Relaxed structures from a DFT study of hexafluoroacetylacetone (enol) adsorbed on Si(111), with one H on each top Si atom

They can include metastable forms and reference structures, such as a clean host or a free molecule. Learned potentials proposed many of the starting structures, and made any amorphous part.

A slab (C5F6H20O2Si54), relaxed in r2SCAN+rVV10 with the first 27 atoms held:
87
Lattice="11.531 0 0 -5.7655 9.9862 0 0 0 31" pbc="T T F"
H 1.922 1.11 5
H 5.766 1.11 5
H 9.609 1.11 5
H 0 4.438 5
H 3.844 4.438 5
H 7.687 4.438 5
H -1.922 7.767 5
H 1.922 7.767 5
H 5.766 7.767 5
Si 1.922 1.11 6.496
Si 5.766 1.11 6.496
Si 9.609 1.11 6.496
Si 0 4.438 6.496
Si 3.844 4.438 6.496
Si 7.687 4.438 6.496
Si -1.922 7.767 6.496
Si 1.922 7.767 6.496
Si 5.766 7.767 6.496
Si 0 0 7.28
Si 3.844 0 7.28
Si 7.687 0 7.28
Si -1.922 3.329 7.28
Si 1.922 3.329 7.28
Si 5.766 3.329 7.28
Si -3.844 6.657 7.28
Si 0 6.657 7.28
Si 3.844 6.657 7.28
Si 0.003 0 9.627
Si -1.921 3.328 9.629
Si 1.923 3.326 9.628
Si 5.767 3.328 9.63
Si -3.843 6.655 9.63
Si 0 6.658 9.629
Si 3.847 6.654 9.629
Si -1.921 9.985 9.629
Si 1.921 9.985 9.629
Si 0.001 2.217 10.416
Si 3.845 2.217 10.416
Si 7.689 2.217 10.415
Si -1.92 5.546 10.416
Si 1.922 5.545 10.409
Si 5.768 5.545 10.425
Si -3.843 8.875 10.415
Si 0 8.876 10.422
Si 3.847 8.876 10.407
Si 0.001 2.215 12.767
Si 3.846 2.215 12.768
Si 7.69 2.215 12.766
Si -1.919 5.546 12.766
Si 1.922 5.541 12.758
Si 5.771 5.544 12.781
Si -3.842 8.875 12.766
Si -0.005 8.878 12.778
Si 3.852 8.878 12.754
Si 1.924 1.107 13.53
Si 5.769 1.112 13.539
Si 9.611 1.105 13.53
Si 0.002 4.434 13.528
Si 3.842 4.435 13.526
Si 7.698 4.431 13.533
Si -1.925 7.762 13.536
Si 1.93 7.765 13.498
Si 5.767 7.768 13.53
H 1.924 1.106 15.026
H 5.769 1.124 15.033
H 9.61 1.095 15.026
H 0.008 4.428 15.024
H 3.818 4.431 15.022
H 7.721 4.418 15.026
H -1.945 7.759 15.029
H 1.965 7.758 14.99
H 5.76 7.787 15.025
F 5.96 5.403 16.763
F 0.168 6.656 16.798
F 0.104 8.824 16.819
C 0.597 7.756 17.438
H 2.349 5.623 17.491
C 2.136 7.808 17.513
C 2.852 6.574 17.563
O 2.668 8.922 17.581
F 4.38 4.293 17.75
C 4.207 6.647 17.705
H 4.184 8.498 17.717
C 5.096 5.42 17.787
O 4.88 7.763 17.784
F 0.1 7.722 18.686
F 5.802 5.433 18.922

A slab (C5F6H20O2Si54), relaxed in r2SCAN+rVV10 with the first 27 atoms held:
87
Lattice="11.531 0 0 -5.7655 9.9862 0 0 0 31" pbc="T T F"
H 1.922 1.11 5
H 5.766 1.11 5
H 9.609 1.11 5
H 0 4.438 5
H 3.844 4.438 5
H 7.687 4.438 5
H -1.922 7.767 5
H 1.922 7.767 5
H 5.766 7.767 5
Si 1.922 1.11 6.496
Si 5.766 1.11 6.496
Si 9.609 1.11 6.496
Si 0 4.438 6.496
Si 3.844 4.438 6.496
Si 7.687 4.438 6.496
Si -1.922 7.767 6.496
Si 1.922 7.767 6.496
Si 5.766 7.767 6.496
Si 0 0 7.28
Si 3.844 0 7.28
Si 7.687 0 7.28
Si -1.922 3.329 7.28
Si 1.922 3.329 7.28
Si 5.766 3.329 7.28
Si -3.844 6.657 7.28
Si 0 6.657 7.28
Si 3.844 6.657 7.28
Si 1.92 3.329 9.629
Si 5.766 3.33 9.629
Si 9.608 3.328 9.627
Si -3.844 6.657 9.629
Si -0.002 6.658 9.629
Si 3.844 6.657 9.631
Si -1.922 9.983 9.627
Si 1.921 9.985 9.63
Si 5.765 9.985 9.63
Si -0.002 2.219 10.413
Si 3.843 2.216 10.408
Si 7.687 2.218 10.415
Si -1.922 5.546 10.415
Si 1.92 5.549 10.416
Si 5.767 5.549 10.419
Si -3.843 8.876 10.418
Si -0.001 8.876 10.419
Si 3.843 8.876 10.42
Si -0.003 2.22 12.762
Si 3.842 2.212 12.756
Si 7.688 2.218 12.765
Si -1.921 5.545 12.766
Si 1.915 5.552 12.768
Si 5.77 5.552 12.773
Si -3.842 8.875 12.77
Si -0.002 8.874 12.771
Si 3.843 8.875 12.773
Si 1.919 1.111 13.523
Si 5.765 1.11 13.526
Si 9.609 1.109 13.53
Si 0 4.435 13.533
Si 3.842 4.434 13.498
Si 7.69 4.435 13.532
Si -1.922 7.761 13.532
Si 1.92 7.769 13.538
Si 5.767 7.771 13.537
H 1.909 1.126 15.017
H 5.767 1.123 15.022
H 9.611 1.114 15.026
H 0.003 4.432 15.028
H 3.835 4.402 14.99
H 7.695 4.429 15.028
H -1.921 7.742 15.025
H 1.908 7.771 15.032
H 5.779 7.781 15.031
F 3.759 6.598 16.776
F -2.127 9.801 16.779
F 5.577 5.418 16.868
C 4.381 5.63 17.442
H 5.289 3.027 17.546
C 3.533 4.343 17.49
O 2.304 4.468 17.508
H 1.873 2.945 17.639
C 4.214 3.091 17.575
O 2.14 1.97 17.722
C 3.445 1.97 17.692
C 4.036 0.577 17.807
F 5.372 0.611 17.809
F 4.601 6.054 18.698
F -2.137 9.976 18.937

A slab (C5F6H20O2Si54), relaxed in r2SCAN+rVV10 with the first 27 atoms held:
87
Lattice="11.531 0 0 -5.7655 9.9862 0 0 0 31" pbc="T T F"
H 1.922 1.11 5
H 5.766 1.11 5
H 9.609 1.11 5
H 0 4.438 5
H 3.844 4.438 5
H 7.687 4.438 5
H -1.922 7.767 5
H 1.922 7.767 5
H 5.766 7.767 5
Si 1.922 1.11 6.496
Si 5.766 1.11 6.496
Si 9.609 1.11 6.496
Si 0 4.438 6.496
Si 3.844 4.438 6.496
Si 7.687 4.438 6.496
Si -1.922 7.767 6.496
Si 1.922 7.767 6.496
Si 5.766 7.767 6.496
Si 0 0 7.28
Si 3.844 0 7.28
Si 7.687 0 7.28
Si -1.922 3.329 7.28
Si 1.922 3.329 7.28
Si 5.766 3.329 7.28
Si -3.844 6.657 7.28
Si 0 6.657 7.28
Si 3.844 6.657 7.28
Si 0.001 0.001 9.63
Si 3.845 0.001 9.63
Si 7.687 0.002 9.629
Si -1.922 3.328 9.629
Si 1.922 3.329 9.63
Si 5.766 3.326 9.628
Si -3.843 6.66 9.629
Si 0.003 6.66 9.628
Si 3.841 6.66 9.627
Si 0.001 2.22 10.418
Si 3.844 2.22 10.418
Si 7.689 2.219 10.42
Si -1.918 5.549 10.409
Si 1.923 5.548 10.418
Si 5.764 5.547 10.402
Si -3.841 8.878 10.42
Si 0.001 8.878 10.419
Si 3.843 8.879 10.416
Si 5.762 5.547 12.747
Si 0.001 2.219 12.769
Si 3.845 2.219 12.77
Si 7.689 2.216 12.774
Si 1.922 5.55 12.771
Si -1.915 5.551 12.757
Si -3.839 8.88 12.774
Si 0.004 8.879 12.771
Si 3.841 8.881 12.767
Si 1.923 1.114 13.537
Si 5.766 1.111 13.538
Si 9.614 1.111 13.54
Si 0 4.438 13.531
Si 3.847 4.44 13.528
Si 7.688 4.446 13.5
Si -1.917 7.765 13.531
Si 1.925 7.768 13.536
Si 5.766 7.763 13.506
H 1.922 1.123 15.031
H 5.762 1.109 15.033
H 9.617 1.107 15.035
H -0.007 4.441 15.027
H 3.859 4.447 15.025
H 7.683 4.481 14.992
H 5.752 7.736 14.997
H -1.91 7.751 15.027
H 1.929 7.768 15.031
F -3.889 8.8 16.826
F 7.591 2.65 16.902
F 5.57 9.338 17.177
F 9.132 4.102 17.375
C 7.233 6.11 17.545
H -3.263 6.41 17.506
C 6.175 7.065 17.55
O 5.654 4.357 17.631
C 6.884 4.791 17.6
H 5.078 5.193 17.608
O 4.974 6.772 17.578
C 6.562 8.557 17.589
C 7.908 3.672 17.7
F -4.658 8.898 18.852
F 7.949 3.214 18.96

A slab (C5F6H20O2Si54), relaxed in r2SCAN+rVV10 with the first 27 atoms held:
87
Lattice="11.531 0 0 -5.7655 9.9862 0 0 0 31" pbc="T T F"
H 1.922 1.11 5
H 5.766 1.11 5
H 9.609 1.11 5
H 0 4.438 5
H 3.844 4.438 5
H 7.687 4.438 5
H -1.922 7.767 5
H 1.922 7.767 5
H 5.766 7.767 5
Si 1.922 1.11 6.496
Si 5.766 1.11 6.496
Si 9.609 1.11 6.496
Si 0 4.438 6.496
Si 3.844 4.438 6.496
Si 7.687 4.438 6.496
Si -1.922 7.767 6.496
Si 1.922 7.767 6.496
Si 5.766 7.767 6.496
Si 0 0 7.28
Si 3.844 0 7.28
Si 7.687 0 7.28
Si -1.922 3.329 7.28
Si 1.922 3.329 7.28
Si 5.766 3.329 7.28
Si -3.844 6.657 7.28
Si 0 6.657 7.28
Si 3.844 6.657 7.28
Si 3.843 0 9.63
Si -1.922 3.328 9.628
Si 1.922 3.329 9.629
Si 5.766 3.329 9.629
Si -3.844 6.659 9.631
Si 0 6.656 9.629
Si 3.845 6.658 9.629
Si -5.764 9.984 9.629
Si 1.924 9.985 9.628
Si 0 2.217 10.411
Si 3.845 2.219 10.415
Si 7.688 2.217 10.415
Si -1.923 5.547 10.416
Si 1.924 5.548 10.416
Si 5.766 5.548 10.417
Si -3.843 8.877 10.425
Si 0.002 8.877 10.411
Si 3.845 8.876 10.418
Si 0 2.215 12.759
Si 3.845 2.22 12.766
Si 7.689 2.213 12.766
Si -1.922 5.543 12.768
Si 1.925 5.549 12.767
Si 5.764 5.548 12.769
Si -3.846 8.879 12.781
Si 0.005 8.877 12.76
Si 3.847 8.877 12.77
Si 1.923 1.117 13.533
Si 5.765 1.107 13.528
Si 9.613 1.109 13.533
Si 0.004 4.434 13.515
Si 3.845 4.437 13.534
Si 7.685 4.432 13.524
Si -1.915 7.766 13.518
Si 1.923 7.768 13.53
Si 5.765 7.764 13.54
H 1.919 1.143 15.027
H 5.765 1.101 15.024
H 9.616 1.115 15.028
H 0.006 4.417 15.005
H 3.843 4.437 15.029
H 7.677 4.415 15.019
H -1.883 7.764 15.013
H 1.917 7.774 15.025
H 5.755 7.757 15.034
F -3.753 9.007 16.758
H -3.078 5.431 17.068
F 1.344 5.787 17.089
O -1.733 4.556 17.188
O -3.532 6.327 17.181
F 0.754 3.755 17.57
C -0.947 5.421 17.582
C -2.601 7.14 17.603
C 0.523 5.031 17.842
C -1.305 6.782 17.827
C -3.121 8.546 17.843
F -2.13 9.389 18.144
H -0.58 7.504 18.168
F -3.994 8.544 18.86
F 0.834 5.259 19.131

A slab (C5F6H20O2Si54), relaxed in r2SCAN+rVV10 with the first 27 atoms held:
87
Lattice="11.531 0 0 -5.7655 9.9862 0 0 0 31" pbc="T T F"
H 1.922 1.11 5
H 5.766 1.11 5
H 9.609 1.11 5
H 0 4.438 5
H 3.844 4.438 5
H 7.687 4.438 5
H -1.922 7.767 5
H 1.922 7.767 5
H 5.766 7.767 5
Si 1.922 1.11 6.496
Si 5.766 1.11 6.496
Si 9.609 1.11 6.496
Si 0 4.438 6.496
Si 3.844 4.438 6.496
Si 7.687 4.438 6.496
Si -1.922 7.767 6.496
Si 1.922 7.767 6.496
Si 5.766 7.767 6.496
Si 0 0 7.28
Si 3.844 0 7.28
Si 7.687 0 7.28
Si -1.922 3.329 7.28
Si 1.922 3.329 7.28
Si 5.766 3.329 7.28
Si -3.844 6.657 7.28
Si 0 6.657 7.28
Si 3.844 6.657 7.28
Si -0.001 0.002 9.629
Si 3.845 0.001 9.627
Si 7.689 0 9.627
Si -1.922 3.332 9.633
Si 1.922 3.326 9.631
Si 5.766 3.328 9.627
Si -3.838 6.655 9.628
Si -0.002 6.658 9.632
Si 3.845 6.656 9.627
Si -0.002 2.223 10.424
Si 3.846 2.219 10.419
Si 7.688 2.218 10.413
Si -1.917 5.546 10.437
Si 1.921 5.546 10.411
Si 5.769 5.549 10.407
Si -3.844 8.875 10.402
Si 0.003 8.878 10.413
Si 3.844 8.874 10.412
Si -3.843 8.876 12.745
Si 0.002 2.216 12.784
Si 3.847 2.219 12.77
Si 7.685 2.218 12.762
Si -1.921 5.555 12.803
Si 1.938 5.554 12.763
Si 5.768 5.554 12.753
Si 0.002 8.881 12.762
Si 3.845 8.865 12.761
Si 1.93 1.099 13.521
Si 5.768 1.109 13.534
Si 9.603 1.095 13.519
Si 0.024 4.447 13.538
Si 3.859 4.439 13.526
Si 7.676 4.435 13.529
Si -1.923 7.79 13.532
Si 1.92 7.77 13.533
Si 5.774 7.768 13.526
H 1.937 1.056 15.009
H 5.772 1.107 15.029
H 9.584 1.069 15.015
H 7.633 4.416 15.023
H 3.886 4.458 15.018
H 1.925 7.768 15.028
H 5.779 7.768 15.02
H -1.933 7.863 15.02
O 0.163 4.505 15.219
H -1.582 3.407 15.563
C -0.711 3.801 16.102
H 1.719 4.353 16.297
F -1.949 5.799 16.436
C -0.015 2.699 16.833
O 2.165 3.706 16.872
H -0.604 1.85 17.146
C -1.27 4.836 17.082
C 1.28 2.742 17.162
F 3.047 1.193 17.337
F -0.295 5.429 17.782
F -2.114 4.25 17.943
C 1.945 1.646 17.96
F 1.128 0.603 18.155
F 2.328 2.102 19.162

A slab (C5F6H20O2Si54), relaxed in r2SCAN+rVV10 with the first 27 atoms held:
87
Lattice="11.531 0 0 -5.7655 9.9862 0 0 0 31" pbc="T T F"
H 1.922 1.11 5
H 5.766 1.11 5
H 9.609 1.11 5
H 0 4.438 5
H 3.844 4.438 5
H 7.687 4.438 5
H -1.922 7.767 5
H 1.922 7.767 5
H 5.766 7.767 5
Si 1.922 1.11 6.496
Si 5.766 1.11 6.496
Si 9.609 1.11 6.496
Si 0 4.438 6.496
Si 3.844 4.438 6.496
Si 7.687 4.438 6.496
Si -1.922 7.767 6.496
Si 1.922 7.767 6.496
Si 5.766 7.767 6.496
Si 0 0 7.28
Si 3.844 0 7.28
Si 7.687 0 7.28
Si -1.922 3.329 7.28
Si 1.922 3.329 7.28
Si 5.766 3.329 7.28
Si -3.844 6.657 7.28
Si 0 6.657 7.28
Si 3.844 6.657 7.28
Si 3.842 0.004 9.63
Si 7.686 0.001 9.628
Si 1.921 3.332 9.634
Si 5.768 3.327 9.63
Si 9.606 3.327 9.629
Si -3.837 6.66 9.623
Si 0.008 6.65 9.631
Si 3.839 6.657 9.63
Si 5.765 9.985 9.626
Si -0.001 2.217 10.411
Si 3.843 2.226 10.424
Si 7.687 2.217 10.425
Si -1.919 5.547 10.411
Si 1.93 5.542 10.447
Si 5.77 5.551 10.393
Si -3.844 8.877 10.414
Si -0.002 8.872 10.401
Si 3.844 8.877 10.413
Si 5.788 5.556 12.736
Si -0.006 8.864 12.742
Si -0.009 2.217 12.759
Si 3.846 2.21 12.785
Si 7.684 2.217 12.78
Si -1.923 5.545 12.758
Si 1.929 5.54 12.818
Si -3.844 8.867 12.765
Si 3.838 8.875 12.761
Si 1.909 1.099 13.519
Si 5.769 1.082 13.526
Si 9.608 1.104 13.533
Si -0.014 4.429 13.533
Si 3.896 4.443 13.536
Si 7.692 4.44 13.533
Si -1.92 7.76 13.529
Si 1.914 7.779 13.531
Si 5.76 7.765 13.523
H 5.763 1.029 15.018
H 1.89 1.082 15.017
H 9.62 1.101 15.028
H -0.073 4.396 15.022
H 7.696 4.472 15.025
H 5.758 7.747 15.019
H -1.914 7.768 15.023
H 1.897 7.847 15.018
O 4.138 4.524 15.203
H 3.58 2.581 15.705
C 3.676 3.575 16.158
H 3.647 6.056 16.35
F 5.945 3.054 16.636
C 2.38 3.984 16.784
O 2.858 6.337 16.843
F 0.117 6.517 16.829
H 1.658 3.219 17.025
C 2.09 5.26 17.059
C 4.791 3.445 17.199
C 0.771 5.679 17.66
F 5.026 4.611 17.822
F -0.03 4.633 17.893
F 4.455 2.537 18.124
F 0.952 6.33 18.816
